Relaxed crystal structures

ThVO3 (Pnma), relaxed in r2SCAN+U:
{"group": "Pnma", "cell": {"a": 5.934, "b": 7.813, "c": 5.456}, "sites": [["Th", "4c", 0.0788, 0.25, 0.4788], ["V", "4a", 0, 0, 0], ["O", "4c", 0.4511, 0.25, 0.6268], ["O", "8d", 0.1899, 0.5604, 0.6813]]}

VAsO3 (Pnma), relaxed in r2SCAN+U:
{"group": "Pnma", "cell": {"a": 5.844, "b": 7.449, "c": 4.994}, "sites": [["As", "4c", -0.005, 0.25, 0.4789], ["V", "4a", 0, 0, 0], ["O", "4c", 0.4515, 0.25, 0.6576], ["O", "8d", 0.1869, 0.567, 0.6432]]}

ScVO3 (Pnma), relaxed in r2SCAN+U:
{"group": "Pnma", "cell": {"a": 5.336, "b": 7.692, "c": 5.035}, "sites": [["Sc", "4c", 0.0662, 0.25, 0.4787], ["V", "4a", 0, 0, 0], ["O", "4c", 0.43, 0.25, 0.6444], ["O", "8d", 0.1946, 0.5746, 0.6868]]}

MgVO3 (Imma), relaxed in r2SCAN+U:
{"group": "Imma", "cell": {"a": 5.334, "b": 8.506, "c": 4.793}, "sites": [["Mg", "4a", 0, 0, 0], ["V", "4e", 0, 0.25, 0.4064], ["O", "4e", 0, 0.25, 0.7512], ["O", "8g", 0.25, 0.1056, 0.25]]}

CdVO3 (Imma), relaxed in r2SCAN+U:
{"group": "Imma", "cell": {"a": 5.482, "b": 9.547, "c": 5.098}, "sites": [["Cd", "4a", 0, 0, 0], ["V", "4e", 0, 0.25, 0.3906], ["O", "4e", 0, 0.25, 0.7109], ["O", "8g", 0.25, 0.1214, 0.25]]}

HfVO3 (Pnma), relaxed in r2SCAN+U:
{"group": "Pnma", "cell": {"a": 5.404, "b": 8.202, "c": 5.02}, "sites": [["Hf", "4c", 0.0744, 0.25, 0.4563], ["V", "4a", 0, 0, 0], ["O", "4c", 0.4198, 0.25, 0.6672], ["O", "8d", 0.1938, 0.5941, 0.688]]}

ZrVO3 (Pnma), relaxed in r2SCAN+U:
{"group": "Pnma", "cell": {"a": 5.536, "b": 7.711, "c": 5.097}, "sites": [["Zr", "4c", 0.0778, 0.25, 0.4646], ["V", "4a", 0, 0, 0], ["O", "4c", 0.42, 0.25, 0.6658], ["O", "8d", 0.1855, 0.581, 0.6765]]}

TiVO3 (Pnma), relaxed in r2SCAN+U:
{"group": "Pnma", "cell": {"a": 5.262, "b": 7.846, "c": 4.868}, "sites": [["Ti", "4c", 0.0677, 0.25, 0.4646], ["V", "4a", 0, 0, 0], ["O", "4c", 0.4145, 0.25, 0.6641], ["O", "8d", 0.1965, 0.5891, 0.6876]]}
